Relaxed crystal structures

BaSrPb2O6 (Pmn21), relaxed in r2SCAN:
{"group": "Pmn2_1", "cell": {"a": 8.465, "b": 6.038, "c": 5.992}, "sites": [["Sr", "2a", 0, 0.7968, 0.99], ["Ba", "2a", 0, 0.2695, 0.5068], ["Pb", "4b", 0.2491, 0.7454, 0.5022], ["O", "2a", 0, 0.2195, 0.068], ["O", "2a", 0, 0.7327, 0.4091], ["O", "4b", 0.2116, 0.0245, 0.7264], ["O", "4b", 0.2024, 0.5438, 0.7988]]}

SrCaPb2O6 (R3), relaxed in r2SCAN:
{"group": "R3", "cell": {"a": 5.78, "c": 15.691}, "sites": [["Sr", "3a", 0, 0, 0.358], ["Ca", "3a", 0, 0, 0.6302], ["Pb", "3a", 0, 0, 0.1418], ["Pb", "3a", 0, 0, 0.8398], ["O", "9b", 0.3092, 0.0159, 0.2328], ["O", "9b", 0.6914, 0.9486, 0.7435]]}

CaPb2MgO6 (R3), relaxed in r2SCAN:
{"group": "R3", "cell": {"a": 5.595, "c": 14.632}, "sites": [["Ca", "3a", 0, 0, 0.358], ["Mg", "3a", 0, 0, 0.6389], ["Pb", "3a", 0, 0, 0.1397], ["Pb", "3a", 0, 0, 0.8509], ["O", "9b", 0.3013, 0.9854, 0.2404], ["O", "9b", 0.7023, 0.9671, 0.7419]]}

CaPb2MgO6 (R-3), relaxed in r2SCAN:
{"group": "R-3", "cell": {"a": 5.576, "c": 29.718}, "sites": [["Mg", "6c", 0, 0, 0.1776], ["Ca", "6c", 0, 0, 0.3194], ["Pb", "6c", 0, 0, 0.0767], ["Pb", "6c", 0, 0, 0.4316], ["O", "18f", 0.7026, 0.0059, 0.1279], ["O", "18f", 0.3014, 0.0216, 0.3792]]}

CaPb2MgO6 (Pmn21), relaxed in r2SCAN:
{"group": "Pmn2_1", "cell": {"a": 8.099, "b": 5.749, "c": 5.529}, "sites": [["Mg", "2a", 0, 0.8089, 0.98], ["Ca", "2a", 0, 0.3037, 0.5099], ["Pb", "4b", 0.2496, 0.7504, 0.4996], ["O", "2a", 0, 0.1547, 0.127], ["O", "2a", 0, 0.684, 0.34], ["O", "4b", 0.1688, 0.0437, 0.7015], ["O", "4b", 0.1776, 0.5763, 0.8359]]}
